Relaxed structures from a DFT study of interstitial H near the interface of amorphous HfO2 on amorphous InGaZn4O7

They can include metastable forms and reference structures, such as a clean host or a free molecule. Learned potentials proposed many of the starting structures, and made any amorphous part.

A periodic cell (Ga11HHf40In11O157Zn44, charge -1), relaxed in r2SCAN:
264
Lattice="11 0 0 0 11 0 0 0 26.5684" pbc="T T T"
O 4.389 8.613 0.121
O 10.94 7.097 0.531
O 2.945 6.467 0.662
O 9.719 9.476 0.843
In 1.438 2.497 0.876
O 6.765 8.946 0.903
Zn 7.345 7.088 1.116
Zn 0.16 10.745 1.14
O 6.175 5.538 1.284
O 1.922 9.985 1.261
Zn 5.895 1.791 1.45
O 1.267 4.468 1.475
Zn 2.889 8.361 1.495
O 5.181 10.973 1.476
In 7.989 10.475 1.603
O 10.814 1.548 2.002
Zn 4.432 5.973 1.986
Zn 3.339 0.06 2.132
O 7.784 1.438 2.246
Zn 10.157 7.889 2.186
O 2.599 1.829 2.482
O 5.318 3.278 2.489
Zn 5.549 9.115 2.546
O 8.87 4.118 2.648
Zn 6.887 4.347 2.697
Ga 9.262 2.357 2.791
O 8.41 7.248 2.759
O 4.241 7.776 2.855
Zn 1.449 5.174 3.231
O 3.436 5.404 3.595
O 0.096 6.523 3.611
O 7.05 9.956 3.568
Zn 0.957 1.841 3.733
In 3.721 3.205 3.76
O 10.271 9.185 3.864
O 4.002 10.546 3.959
In 9.02 5.71 4.114
Zn 5.791 0.244 4.382
O 1.689 3.53 4.419
O 9.946 1.875 4.504
O 2.189 8.358 4.502
Zn 8.225 8.742 4.525
O 7.063 4.882 4.595
Ga 3.593 7.008 4.632
Ga 0.405 7.962 4.744
Zn 10.16 10.936 4.727
O 5.048 2.058 5
O 1.274 0.289 5.074
Ga 2.749 10.021 5.147
Zn 6.39 3.359 5.499
O 8.279 7.195 5.656
O 5.068 7.387 5.666
O 10.057 4.968 5.842
Zn 1.055 4.699 5.912
Zn 9.576 3.074 6.116
Zn 6.526 6.141 6.098
O 8.888 10.338 6.072
O 2.415 6.109 6.214
O 6.011 10.841 6.367
Ga 1.194 1.355 6.63
O 0.114 7.937 6.553
O 7.787 2.405 6.717
Zn 5.374 8.975 6.718
Zn 4.693 1.324 6.76
Ga 7.704 0.488 6.911
O 0.476 3.007 6.917
O 5.359 4.499 6.874
O 3.294 9.468 6.86
In 9.479 6.574 7.317
O 2.865 1.114 7.376
Zn 10.23 9.564 7.362
Zn 3.71 5.286 7.472
Zn 2.007 7.678 7.531
O 0.071 0.329 7.683
O 7.652 5.521 7.946
O 6.364 8.335 8.319
In 6.617 3.638 8.409
Ga 2.685 10.463 8.449
O 5.233 2.017 8.509
O 7.718 0.266 8.73
Zn 0.65 3.891 8.71
O 10.71 5.584 8.735
O 9.429 8.395 8.746
O 3.48 6.904 8.824
O 1.457 9.112 8.82
O 2.614 4.15 8.872
Zn 3.329 2.364 9.203
Ga 0.245 0.939 9.425
Zn 4.647 8.355 9.395
Zn 5.777 0.521 9.586
In 6.744 6.448 9.579
O 4.21 10.25 9.586
O 2.052 0.787 9.815
O 10.68 2.61 9.819
In 7.726 9.338 9.774
O 5.343 4.902 10.044
In 10.956 8.947 10.301
Zn 8.289 1.368 10.404
O 7.38 3.125 10.429
In 3.287 5.516 10.432
O 10.121 10.894 10.389
Ga 10.293 5.922 10.467
O 6.057 8.006 10.828
O 8.437 6.132 10.884
O 4.059 2.115 11.059
O 0.55 7.119 11.095
O 6.93 10.993 11.09
Zn 5.574 3.361 11.349
In 3.348 0.002 11.51
O 8.946 8.874 11.504
Zn 8.42 4.279 11.639
O 10.418 4.566 11.744
Zn 10.777 2.638 11.768
O 1.607 9.819 11.945
O 2.278 4.614 12.093
O 3.719 6.882 12.134
Zn 2.08 7.969 12.161
Zn 9.401 10.639 12.23
O 9.096 1.614 12.302
Zn 2.737 2.693 12.4
Zn 8.296 7.386 12.527
Ga 5.185 7.959 12.505
O 4.712 9.741 12.601
Zn 6.386 10.787 12.924
O 1.017 1.852 13.007
Zn 0.597 5.466 13.054
O 5.156 4.011 13.178
O 6.528 7.053 13.424
O 3.72 0.953 13.478
O 8.196 4.13 13.59
Zn 3.517 5.166 13.58
Zn 1.052 10.89 13.673
O 6.553 1.615 13.797
O 1.379 7.159 13.783
Ga 8.276 2.29 13.85
O 9.525 6.699 13.901
O 10.204 10.011 13.883
Zn 6.486 5.106 13.968
Zn 10.736 8.157 14.296
O 7.138 9.607 14.304
O 2.966 3.235 14.422
Zn 4.077 10.278 14.597
Hf 4.815 2.247 14.668
O 10.952 4.312 14.664
O 4.496 8.253 14.798
O 2.167 9.774 14.913
Hf 1.148 2.726 14.994
O 9.302 1.556 15.196
Hf 9.281 5.28 15.334
O 3.116 5.792 15.416
Hf 2.561 7.747 15.416
Hf 8.728 10.358 15.357
Hf 6.487 7.865 15.517
O 7.254 5.916 15.619
O 0.96 0.909 15.651
O 4.766 0.713 16.041
O 5.133 3.786 16.04
O 8.453 8.374 16.113
O 0.62 7.987 16.157
O 8.208 3.793 16.269
O 7.526 0.484 16.55
O 10.215 10.041 16.635
O 1.855 3.34 16.843
Hf 1.283 10.298 16.866
O 5.359 6.553 17.031
O 5.875 9.1 17.034
Hf 3.416 4.654 17.07
O 9.804 6.045 17.14
Hf 8.736 2.078 17.222
O 2.862 8.774 17.219
Hf 6.598 4.727 17.373
Hf 10.056 8.06 17.434
Hf 5.839 0.067 17.661
O 1.945 0.688 18.114
O 10.262 3.525 18.087
Hf 4.442 7.927 18.186
O 10.151 1.048 18.317
O 7.245 2.862 18.342
O 2.958 6.2 18.307
Hf 0.921 2.306 18.524
O 4.879 4.255 18.502
O 0.279 9.403 18.66
O 7.679 5.831 18.773
O 8.728 8.664 18.916
O 7.496 0.276 19.009
O 4.713 9.879 18.974
O 5.086 1.488 19.225
Hf 9.568 5.109 19.19
O 2.302 3.764 19.296
O 0.302 6.84 19.361
Hf 9.364 10.598 19.56
O 5.62 7.406 19.815
Hf 4.185 3.22 20.085
Hf 1.862 5.663 20.079
Hf 7.202 1.971 20.303
Hf 7.65 7.642 20.258
O 8.631 3.64 20.402
Hf 1.049 8.741 20.358
O 0.63 1.98 20.539
O 2.77 7.583 20.57
O 2.387 10.279 20.571
Hf 4.347 10.957 20.565
O 10.94 4.65 20.757
O 8.979 1.11 20.85
O 9.008 6.406 20.927
O 5.901 3.402 21.116
O 10.876 10.334 21.075
O 3.325 1.644 21.214
O 3.625 5.06 21.154
O 8.341 9.5 21.292
O 6.169 0.488 21.419
Hf 10.005 2.72 21.567
Hf 4.676 7.37 21.637
Hf 1.576 0.671 21.843
O 4.711 9.421 21.895
O 6.709 7.93 22.129
O 10.942 7.996 22.076
O 1.425 5.966 22.291
Hf 10.255 5.881 22.441
O 7.858 2.509 22.692
O 5.689 5.86 22.651
Hf 6.624 9.983 22.67
Hf 6.587 4.086 22.943
Hf 9.86 9.863 22.857
O 10.854 1.201 22.96
O 1.867 3.376 23.022
O 1.672 9.74 23.05
Hf 3.111 4.81 23.139
O 10.315 3.901 23.233
O 3.546 7.222 23.347
O 8.28 5.499 23.387
Hf 1.521 7.725 23.473
O 8.268 10.916 23.538
O 4.69 3.493 23.648
O 2.304 1.034 23.815
O 8.792 8.301 23.8
Hf 7.091 7.069 24.101
O 5.73 0.593 24.185
Hf 0.668 2.536 24.417
O 10.937 6.71 24.455
O 6.057 8.879 24.476
Hf 7.568 1.48 24.616
O 10.777 9.655 24.729
Hf 4.046 1.904 24.84
Zn 9.168 4.221 24.912
O 2.454 5.658 24.879
O 7.283 3.602 24.966
Hf 1.831 10.433 25.072
O 9.516 1.983 25.195
O 5.578 6.098 25.238
O 2.144 8.397 25.285
Hf 3.89 7.15 25.497
Hf 9.831 8.091 25.65
O 3.688 0.03 25.712
O 2.447 2.901 25.655
O 10.984 4.069 25.735
H 9.87 1.476 25.938
O 8.187 6.948 25.891
O 0.751 0.913 26.039
Hf 5.568 10.155 26.074
O 7.339 0.314 26.264
O 5.257 2.531 26.282
Zn 5.962 4.386 26.266
Hf 1.096 5.63 26.426

A periodic cell (Ga11HHf40In11O157Zn44, charge -1), relaxed in r2SCAN:
264
Lattice="11 0 0 0 11 0 0 0 26.5684" pbc="T T T"
O 4.446 8.475 0.069
O 2.925 6.35 0.568
O 0.119 7.266 0.595
H 9.693 4.655 0.688
In 1.392 2.543 0.864
O 9.666 9.525 0.871
O 6.74 8.973 0.978
Zn 7.317 7.098 1.122
O 1.91 10.003 1.057
Zn 0.095 10.801 1.081
Zn 5.757 1.745 1.319
O 6.128 5.546 1.252
Zn 2.82 8.318 1.319
O 1.126 4.495 1.465
O 5.089 10.934 1.459
In 7.954 10.525 1.641
O 10.796 1.558 2.015
Zn 4.398 6.012 1.961
Zn 3.262 0.037 2.11
Zn 10.167 7.917 2.2
O 7.712 1.459 2.321
O 2.576 1.839 2.421
O 5.323 3.246 2.402
O 8.887 4.134 2.545
Zn 6.883 4.324 2.637
Zn 5.469 9.135 2.6
O 8.419 7.235 2.732
Ga 9.232 2.356 2.783
O 4.119 7.807 2.786
Zn 1.428 5.184 3.2
O 3.423 5.407 3.563
O 0.083 6.525 3.635
O 7.001 9.95 3.59
Zn 0.938 1.858 3.724
In 3.724 3.213 3.697
O 10.244 9.191 3.88
O 3.965 10.568 3.94
In 9.015 5.704 4.087
Zn 5.769 0.282 4.362
O 1.694 3.534 4.389
O 9.921 1.896 4.502
O 7.065 4.858 4.536
O 2.157 8.377 4.52
Zn 8.203 8.755 4.543
Ga 3.548 7.02 4.606
Zn 10.143 10.954 4.728
Ga 0.379 7.968 4.758
O 5.031 2.086 4.975
O 1.257 0.305 5.063
Ga 2.734 10.034 5.152
Zn 6.394 3.362 5.491
O 8.255 7.181 5.643
O 5.064 7.417 5.58
O 10.045 4.966 5.824
Zn 1.05 4.7 5.882
Zn 6.503 6.146 6.037
Zn 9.567 3.078 6.121
O 8.872 10.341 6.072
O 2.414 6.113 6.195
O 5.991 10.859 6.351
Ga 1.188 1.36 6.627
O 0.095 7.935 6.566
Zn 4.679 1.342 6.741
O 7.775 2.41 6.716
Zn 5.368 8.976 6.692
Ga 7.684 0.49 6.907
O 0.477 3.016 6.903
O 5.378 4.535 6.855
O 3.296 9.47 6.857
In 9.471 6.566 7.308
O 2.86 1.111 7.366
Zn 10.215 9.57 7.369
Zn 3.708 5.284 7.458
Zn 1.997 7.676 7.531
O 0.067 0.332 7.68
O 7.677 5.501 7.959
O 6.361 8.331 8.29
In 6.619 3.642 8.407
Ga 2.691 10.462 8.45
O 5.231 2.027 8.491
O 7.71 0.264 8.726
Zn 0.661 3.894 8.699
O 10.73 5.594 8.723
O 9.42 8.393 8.747
O 3.482 6.901 8.81
O 1.457 9.114 8.816
O 2.628 4.149 8.864
Zn 3.335 2.362 9.207
Ga 0.257 0.935 9.424
Zn 4.656 8.352 9.373
Zn 5.777 0.532 9.58
In 6.766 6.445 9.572
O 4.219 10.247 9.582
O 2.065 0.786 9.814
O 10.693 2.609 9.804
In 7.721 9.338 9.774
O 5.361 4.899 10.041
In 10.959 8.943 10.302
Zn 8.291 1.356 10.419
O 7.39 3.117 10.427
In 3.307 5.518 10.428
O 10.13 10.894 10.389
Ga 10.308 5.918 10.457
O 6.072 8.003 10.804
O 8.455 6.126 10.886
O 4.088 2.104 11.056
O 0.555 7.118 11.102
O 6.925 10.993 11.087
Zn 5.595 3.363 11.361
O 8.954 8.874 11.499
In 3.372 10.989 11.519
Zn 8.44 4.267 11.635
O 10.438 4.557 11.727
Zn 10.783 2.626 11.755
O 1.631 9.805 11.94
O 2.304 4.615 12.083
O 3.742 6.877 12.123
Zn 2.097 7.957 12.175
Zn 9.424 10.629 12.24
O 9.108 1.601 12.316
Zn 2.754 2.69 12.372
Zn 8.344 7.379 12.536
Ga 5.215 7.943 12.489
O 4.742 9.72 12.601
Zn 6.406 10.786 12.932
O 1.048 1.825 12.954
Zn 0.609 5.453 13.046
O 5.184 4.01 13.197
O 6.565 7.053 13.411
O 3.764 0.92 13.488
O 8.221 4.114 13.583
Zn 3.523 5.142 13.603
Zn 1.081 10.855 13.67
O 6.574 1.611 13.81
O 1.419 7.124 13.795
Ga 8.301 2.279 13.88
O 9.556 6.677 13.916
O 10.232 9.978 13.88
Zn 6.522 5.107 13.963
Zn 10.774 8.128 14.327
O 7.193 9.607 14.295
O 2.985 3.209 14.376
O 10.963 4.278 14.625
Zn 4.103 10.244 14.597
Hf 4.832 2.24 14.674
O 4.53 8.225 14.813
Hf 1.158 2.69 14.948
O 2.202 9.717 14.903
O 9.34 1.545 15.217
Hf 9.304 5.235 15.335
Hf 2.598 7.7 15.441
Hf 8.774 10.362 15.365
O 3.155 5.75 15.457
Hf 6.539 7.867 15.504
O 1.007 0.859 15.583
O 7.299 5.912 15.604
O 4.785 0.707 16.053
O 5.143 3.752 16.103
O 8.481 8.378 16.14
O 0.659 7.944 16.18
O 8.182 3.757 16.258
O 7.542 0.485 16.544
O 10.271 10.011 16.616
O 1.856 3.317 16.765
Hf 1.335 10.28 16.846
O 5.464 6.585 17.036
O 5.919 9.131 17.009
Hf 3.442 4.593 17.123
O 9.83 6.033 17.128
O 2.912 8.77 17.227
Hf 8.734 2.072 17.288
Hf 6.648 4.761 17.402
Hf 10.092 8.061 17.453
Hf 5.873 0.101 17.655
O 10.26 3.497 18.004
O 2.007 0.694 18.05
Hf 4.534 7.96 18.156
O 10.226 1.028 18.267
O 3.013 6.218 18.302
Hf 0.967 2.3 18.467
O 7.342 2.995 18.46
O 4.966 4.329 18.555
O 0.348 9.403 18.648
O 7.765 5.905 18.826
O 7.624 0.457 19
O 8.778 8.71 18.961
O 4.791 9.883 18.973
O 2.467 3.744 19.104
O 5.063 1.492 19.169
Hf 9.7 5.112 19.166
O 0.314 6.838 19.326
Hf 9.444 10.668 19.595
O 5.657 7.426 19.815
Hf 1.907 5.638 20.004
Hf 4.248 3.188 20.065
Hf 7.718 7.572 20.226
Hf 1.119 8.748 20.347
O 0.769 1.831 20.445
Hf 7.363 2.085 20.421
O 0.224 4.44 20.407
O 8.804 3.735 20.502
O 2.468 10.277 20.623
Hf 4.423 10.972 20.56
O 2.78 7.517 20.676
O 9.162 1.246 20.875
O 9.135 6.416 20.993
O 5.924 3.442 21.131
O 10.965 10.316 21.058
O 6.278 0.509 21.346
O 3.45 1.629 21.327
O 3.436 4.843 21.255
O 8.444 9.583 21.34
Hf 10.319 2.869 21.508
Hf 4.729 7.41 21.655
Hf 1.659 0.691 21.908
O 4.819 9.463 21.882
O 0.082 8.05 22.114
O 6.804 7.955 22.111
O 1.261 5.886 22.315
O 5.726 5.887 22.552
Hf 6.735 10.017 22.604
O 7.705 2.499 22.737
O 1.413 2.991 22.671
Hf 10.058 6.132 22.763
Hf 9.991 9.845 22.838
O 10.81 0.977 22.958
Hf 6.386 4.061 23.042
Hf 2.616 4.473 23.065
O 1.744 9.794 23.158
O 10.272 4.03 23.295
O 3.668 7.45 23.38
O 8.138 5.4 23.521
Hf 1.653 7.697 23.474
O 4.402 3.471 23.586
O 9.038 7.941 23.639
O 8.351 10.766 23.676
O 2.307 1.142 23.999
O 5.811 0.652 24.075
Hf 7.095 7.09 24.085
Hf 0.367 2.3 24.439
O 6.211 8.94 24.448
Hf 7.763 1.47 24.607
Hf 4.217 1.684 24.636
O 0.052 6.691 24.592
O 2.433 5.732 24.686
O 10.771 9.636 24.789
O 6.958 3.424 25.037
Zn 8.906 4.179 24.953
O 9.508 2.223 25.21
O 5.623 6.006 25.156
Hf 1.877 10.37 25.191
O 2.154 8.339 25.33
Hf 3.926 7.032 25.426
O 1.467 3.583 25.547
O 3.796 10.876 25.604
Hf 9.903 8.081 25.734
O 8.121 7.191 25.9
O 0.814 0.936 26.074
Hf 5.621 10.041 26.104
O 7.195 0.447 26.324
O 4.658 2.594 26.314
Zn 5.725 4.303 26.325
Hf 1.065 5.61 26.334
O 10.011 4.867 26.36

A periodic cell (Ga11HHf40In11O157Zn44, charge +1), relaxed in HSE06:
264
Lattice="11 0 0 0 11 0 0 0 26.5684" pbc="T T T"
O 4.384 8.629 0.151
O 10.948 7.108 0.542
O 2.939 6.491 0.67
In 1.436 2.497 0.868
O 6.774 8.945 0.899
O 9.719 9.488 0.872
Zn 7.352 7.082 1.108
Zn 0.187 10.739 1.131
O 6.171 5.536 1.311
Zn 5.916 1.788 1.425
O 1.274 4.465 1.468
Zn 2.872 8.362 1.488
O 1.895 9.97 1.494
O 5.174 10.975 1.496
In 7.979 10.481 1.573
O 10.845 1.558 2.028
Zn 4.428 6.015 1.98
Zn 3.343 0.081 2.178
Zn 10.171 7.89 2.189
O 7.821 1.416 2.26
O 2.611 1.865 2.481
Zn 5.545 9.132 2.501
O 5.374 3.234 2.553
O 8.884 4.103 2.698
Zn 6.902 4.36 2.712
Ga 9.287 2.345 2.79
O 8.431 7.228 2.781
O 4.245 7.796 2.888
Zn 1.475 5.17 3.214
O 3.455 5.416 3.615
O 7.054 9.946 3.564
Zn 0.981 1.849 3.737
In 3.737 3.21 3.738
O 0.114 6.503 3.656
O 10.268 9.168 3.911
O 3.993 10.576 4.016
In 9.038 5.692 4.133
Zn 5.79 0.217 4.403
O 1.728 3.532 4.437
Zn 8.223 8.668 4.433
O 9.961 1.87 4.512
O 7.082 4.876 4.624
Ga 3.622 7.037 4.62
O 2.192 8.348 4.583
Zn 10.151 10.931 4.744
Ga 0.405 7.946 4.774
O 5.027 2.079 5.03
O 1.28 0.302 5.102
Ga 2.741 10.026 5.175
Zn 6.372 3.367 5.514
O 8.285 7.185 5.668
O 5.055 7.389 5.711
Zn 1.053 4.686 5.92
O 10.05 4.958 5.862
Zn 9.575 3.062 6.115
Zn 6.527 6.146 6.094
O 8.9 10.407 6.118
O 2.391 6.091 6.267
O 6.018 10.856 6.385
O 0.086 7.93 6.575
Ga 1.195 1.348 6.659
O 7.778 2.422 6.742
Zn 4.681 1.319 6.77
Zn 5.365 8.986 6.762
Ga 7.694 0.511 6.949
O 0.475 2.994 6.929
O 5.362 4.514 6.9
O 3.301 9.503 6.887
In 9.465 6.569 7.327
O 2.862 1.128 7.403
Zn 10.197 9.565 7.372
Zn 3.712 5.306 7.501
Zn 1.995 7.663 7.557
O 0.114 0.3 7.716
O 7.632 5.536 7.992
In 6.58 3.673 8.437
O 6.348 8.351 8.368
O 5.247 2.032 8.505
Ga 2.671 10.463 8.474
Zn 0.646 3.893 8.729
O 10.677 5.574 8.738
O 7.705 0.269 8.756
O 9.397 8.391 8.75
O 1.462 9.097 8.838
O 2.614 4.156 8.904
O 3.493 6.902 8.86
Zn 3.327 2.363 9.214
Ga 0.254 0.925 9.45
Zn 4.638 8.361 9.473
Zn 5.748 0.54 9.614
In 6.745 6.47 9.616
O 4.197 10.257 9.601
O 2.055 0.78 9.83
O 10.7 2.594 9.822
In 7.711 9.352 9.801
O 5.354 4.912 10.035
In 10.937 8.943 10.287
Zn 8.257 1.367 10.434
O 7.368 3.136 10.409
O 10.127 10.874 10.389
In 3.305 5.518 10.455
Ga 10.275 5.931 10.468
O 8.429 6.128 10.885
O 6.063 7.995 10.864
O 4.074 2.1 11.047
O 0.518 7.136 11.073
O 6.91 10.99 11.092
Zn 5.569 3.361 11.365
O 8.93 8.872 11.488
In 3.332 10.995 11.532
Zn 8.424 4.28 11.643
O 10.422 4.568 11.721
Zn 10.77 2.639 11.777
O 1.601 9.826 11.94
O 2.302 4.614 12.081
O 3.704 6.924 12.069
Zn 2.051 7.974 12.166
Zn 9.419 10.627 12.234
O 9.083 1.612 12.291
Zn 2.752 2.686 12.409
Zn 8.292 7.396 12.548
Ga 5.162 7.961 12.564
O 4.705 9.747 12.588
Zn 6.365 10.793 12.937
O 1.023 1.856 12.989
Zn 0.556 5.465 13.076
O 5.145 4.022 13.17
O 6.528 7.042 13.428
O 3.724 0.956 13.459
O 8.18 4.115 13.572
Zn 3.488 5.13 13.614
Zn 1.041 10.884 13.693
O 6.541 1.625 13.781
O 1.381 7.143 13.777
Ga 8.266 2.284 13.853
O 9.538 6.678 13.892
O 10.195 9.994 13.88
Zn 6.486 5.096 13.985
Zn 10.735 8.142 14.323
O 7.153 9.603 14.289
O 2.96 3.219 14.42
Zn 4.063 10.276 14.607
Hf 4.81 2.246 14.675
O 10.932 4.29 14.653
O 4.498 8.225 14.738
O 2.17 9.752 14.907
Hf 1.138 2.713 14.991
O 9.287 1.543 15.186
Hf 9.276 5.277 15.355
O 3.102 5.78 15.43
Hf 2.559 7.735 15.419
Hf 8.727 10.349 15.367
Hf 6.491 7.86 15.521
O 0.96 0.887 15.617
O 7.261 5.912 15.622
O 4.764 0.707 16.023
O 5.12 3.789 16.033
O 8.456 8.367 16.111
O 0.624 7.968 16.158
O 8.197 3.787 16.256
O 7.526 0.477 16.553
O 10.227 10.024 16.623
O 1.83 3.333 16.828
Hf 1.287 10.292 16.865
O 5.369 6.567 17.022
O 5.857 9.107 17.01
Hf 3.394 4.642 17.093
Hf 8.726 2.079 17.22
O 9.807 6.044 17.151
O 2.876 8.771 17.201
Hf 6.587 4.725 17.373
Hf 10.062 8.06 17.443
Hf 5.838 0.069 17.658
O 1.927 0.702 18.091
O 10.243 3.517 18.08
Hf 4.451 7.931 18.182
O 10.138 1.044 18.308
O 7.241 2.863 18.336
O 2.963 6.21 18.305
Hf 0.906 2.312 18.519
O 4.873 4.249 18.493
O 0.286 9.405 18.651
O 7.67 5.826 18.771
O 8.734 8.666 18.922
O 7.486 0.277 19.009
O 4.723 9.88 18.967
O 5.087 1.488 19.226
Hf 9.54 5.091 19.197
O 2.307 3.78 19.258
O 0.322 6.867 19.382
Hf 9.355 10.604 19.558
O 5.624 7.417 19.82
Hf 4.177 3.223 20.086
Hf 1.867 5.677 20.074
Hf 7.187 1.966 20.298
Hf 7.65 7.647 20.262
O 8.619 3.632 20.403
Hf 1.046 8.742 20.355
O 0.616 1.99 20.531
O 2.771 7.587 20.576
O 2.384 10.284 20.557
Hf 4.344 10.96 20.555
O 10.93 4.656 20.751
O 8.966 1.109 20.85
O 9.006 6.402 20.917
O 5.893 3.399 21.117
O 3.614 5.052 21.149
O 10.863 10.33 21.068
O 3.312 1.646 21.187
O 8.33 9.496 21.299
O 6.156 0.489 21.426
Hf 9.991 2.713 21.568
Hf 4.674 7.385 21.637
Hf 1.565 0.677 21.815
O 4.709 9.427 21.893
O 6.703 7.927 22.139
O 10.932 7.997 22.087
O 1.42 5.981 22.294
Hf 10.261 5.879 22.419
O 7.852 2.508 22.701
O 5.66 5.86 22.673
Hf 6.61 9.985 22.673
Hf 9.844 9.847 22.845
Hf 6.582 4.087 22.936
O 10.868 1.224 22.954
O 1.882 3.421 23.044
O 1.654 9.748 23.02
Hf 3.14 4.847 23.143
O 10.312 3.91 23.226
O 3.534 7.224 23.344
O 8.265 5.504 23.381
Hf 1.509 7.73 23.474
O 8.258 10.903 23.547
O 4.689 3.504 23.662
O 2.314 1.057 23.784
O 8.783 8.302 23.816
Hf 7.087 7.071 24.106
O 5.725 0.606 24.214
Hf 0.678 2.574 24.396
O 10.947 6.719 24.475
O 6.03 8.88 24.484
Hf 7.587 1.484 24.609
O 10.78 9.649 24.719
Hf 4.043 1.916 24.849
Zn 9.161 4.233 24.899
O 2.465 5.685 24.894
O 7.281 3.598 24.966
Hf 1.819 10.46 24.997
O 9.523 1.968 25.198
O 5.574 6.125 25.264
O 2.163 8.443 25.269
Hf 3.888 7.184 25.494
Hf 9.836 8.091 25.647
O 3.661 0.038 25.715
O 2.428 2.897 25.661
O 10.977 4.081 25.732
H 9.949 1.392 25.847
O 8.199 6.941 25.897
O 0.754 0.894 26.054
Hf 5.549 10.171 26.067
O 7.303 0.338 26.282
O 5.22 2.565 26.309
Zn 5.951 4.404 26.25
Hf 1.091 5.634 26.416
